Relaxed point defects in YAgCl2Br2 (Cmmm)

Each is one defect in a periodic cell, named by the atoms that it adds and removes. Nearby atoms may have rearranged, and its site needn't be the most stable one. Unless it was free, the lattice is the bulk crystal's, which may come from another functional.

Ca in place of one Y atom (Ag8Br16CaCl16Y7, charge -1), relaxed in r2SCAN:
48
Lattice="0 -9.3068 -8.1536 0 9.3068 -8.1536 9.4427 0 -8.1536" pbc="T T T"
Cl 7.685 0.012 -22.321
Br 9.425 -2.779 -20.315
Ag 9.439 -4.704 -18.338
Ag 4.515 -0.002 -18.347
Cl 7.68 0.01 -18.331
Br 9.43 -2.753 -16.307
Br 4.743 -1.889 -16.308
Y 9.441 0.002 -16.308
Br 4.719 1.889 -16.308
Br 9.435 6.481 -16.308
Cl 6.453 -4.657 -14.269
Ag 9.437 -4.704 -14.275
Cl 2.986 -4.649 -14.27
Ag 4.512 -0.002 -14.27
Cl 7.679 0.01 -14.287
Cl 6.454 4.642 -14.27
Cl 2.985 4.668 -14.27
Cl 1.752 -0.011 -14.17
Br 9.423 -2.78 -12.298
Br 4.703 -7.415 -12.231
Y 4.718 -4.653 -12.231
Br 4.734 -1.89 -12.231
Y -0.001 0.001 -12.208
Br 4.701 1.892 -12.233
Br 0.016 2.783 -12.163
Y 4.719 4.654 -12.232
Br 4.733 7.417 -12.233
Cl 7.686 0.017 -10.296
Cl 6.454 -4.665 -10.194
Cl 2.985 -4.64 -10.192
Cl 1.76 -0.007 -10.177
Ag 4.925 0.003 -10.194
Cl 6.454 4.65 -10.194
Ag 0.001 4.707 -10.186
Cl 2.986 4.658 -10.192
Br 0.012 -6.479 -8.153
Y 4.72 -4.653 -8.155
Br 4.725 -1.888 -8.155
Ca 9.438 0.001 -8.155
Br 4.702 1.89 -8.155
Br 0.012 2.757 -8.154
Y 4.721 4.654 -8.155
Cl 1.764 -0.007 -6.135
Ag 4.926 0.003 -6.115
Ag 0.001 4.709 -6.121
Y 0.001 0.003 -4.105
Br 0.018 2.785 -4.144
Cl 1.755 -0.011 -2.139

Ca in place of one Y atom (Ag8Br16CaCl16Y7, charge +1), relaxed in r2SCAN:
48
Lattice="0 -9.3068 -8.1536 0 9.3068 -8.1536 9.4427 0 -8.1536" pbc="T T T"
Cl 7.694 0.006 -22.327
Y 9.437 0.002 -20.379
Br 9.428 -2.842 -20.346
Ag 4.599 0 -18.351
Ag 9.44 -4.669 -18.338
Cl 7.7 0.008 -18.325
Ag 9.441 4.674 -18.339
Br 9.432 -2.805 -16.307
Br 4.698 -1.852 -16.309
Y 9.441 0.002 -16.3
Br 4.679 1.854 -16.309
Br 9.435 6.404 -16.307
Cl 2.989 -4.673 -14.27
Ag 9.441 -4.671 -14.273
Cl 6.449 -4.632 -14.272
Ag 4.542 -0.001 -14.269
Cl 7.697 0.007 -14.284
Cl 6.448 4.619 -14.272
Cl 2.99 4.688 -14.27
Ag 9.441 4.675 -14.273
Cl 1.742 -0.002 -14.169
Br 9.431 -2.843 -12.266
Br 4.726 -7.45 -12.233
Y 4.72 -4.653 -12.231
Br 4.715 -1.855 -12.232
Y 9.44 0.002 -12.236
Br 4.691 1.857 -12.232
Br 0.002 2.846 -12.192
Y 4.72 4.654 -12.232
Br 4.751 7.451 -12.233
Cl 7.688 0.008 -10.299
Cl 6.45 -4.668 -10.193
Cl 2.987 -4.637 -10.196
Cl 1.735 -0.005 -10.175
Ag 4.838 0.001 -10.197
Cl 2.987 4.653 -10.196
Cl 6.45 4.656 -10.194
Br 0.007 -6.401 -8.153
Y 4.717 -4.653 -8.157
Br 4.754 -1.853 -8.156
Br 4.735 1.853 -8.156
Br 0.009 2.81 -8.153
Y 4.718 4.654 -8.157
Cl 1.742 -0.004 -6.129
Ag 4.893 0.001 -6.117
Br 0.006 2.847 -4.112
Cl 1.752 -0.005 -2.148
Ca 0 0.002 -0.009
